Crystal record: Ag2Sc4BiAsSe4 (C222)

Ag2Sc4BiAsSe4 was modelled from AgGa2AsSe2 (I-4m2; itself a constructed crystal) by replacing Ga by Sc, then replacing 50% of the As by Bi in an ordered pattern.

Method
r2SCAN: meta-GGA DFT (our DFT code), gave the structure
HSE06: hybrid DFT (VASP), at the r2SCAN geometry
PBEsol: plane-wave DFT (our DFT code), relaxed for itself

Computing times, on virtual CPUs of a shared AMD EPYC server
Method | k-points | One run
r2SCAN (our DFT code) | 4×4×4 | 2.1 min on 1 CPU
PBEsol (our DFT code) | 4×4×4 | 79 s on 1 CPU
r2SCAN+rVV10+SOC (our DFT code) | 4×4×4 | 95 s on 4 CPUs
MS0 (VASP) | 4×4×4 | not given
DD-RSH-CAM (VASP) | 2×2×2 | not given
HSE06 (VASP) | 2×2×2 | not given
One run is the wall time to compute the 12-atom cell from scratch, at fixed geometry with those k-points, plus any analysis of its bands, orbitals and charges, which differs between methods. One run of DD-RSH-CAM (VASP) leaves out the run for its permittivity.

Spin-orbit coupling is left out of the properties listed below, though the crystal holds Bi. A review of the runs doubts the band gap from r2SCAN (our DFT code), as a threshold in the analysis may have set a very small gap to zero, or decided whether a gap counts as direct.

Structure
The crystal is orthorhombic (C222). Its primitive cell in POSCAR format:
Ag2Sc4BiAsSe4
1.0
-4.4106 4.4106 0
-4.4128 -4.4128 0
2.2064 2.2064 8.9614
Sc Bi As Se Ag
4 1 1 4 2
Direct
0.0168 0.3584 0.6842
0.4832 0.8258 0.6842
0.4832 0.1742 0.3158
0.0168 0.6416 0.3158
0.75 0 0.5
0.25 0.5 0.5
0.75 0.3336 0.1673
0.25 0.833 0.1661
0.75 0.6664 0.8327
0.25 0.167 0.8339
0.9982 0 0
0.5018 0.5 0

Ag has 4 Se at 2.66 to 2.67 Å.

Properties
Property | r2SCAN | HSE06 | PBEsol
Band gap (eV) | 1.56 | 2.03 | 1.17
Formation energy (eV/atom) | −1.014 | n/a | −0.783
Volume per atom (Å³) | 29.07 | n/a | 28.06
Harmonic-mean electron mass (m_e) | 1.122 | n/a | n/a
Mean electronic permittivity | 7.27 | n/a | n/a

In r2SCAN the conduction edge is mainly Sc d.

Stability
At 0 K, r2SCAN finds a vibration that is very soft or unstable.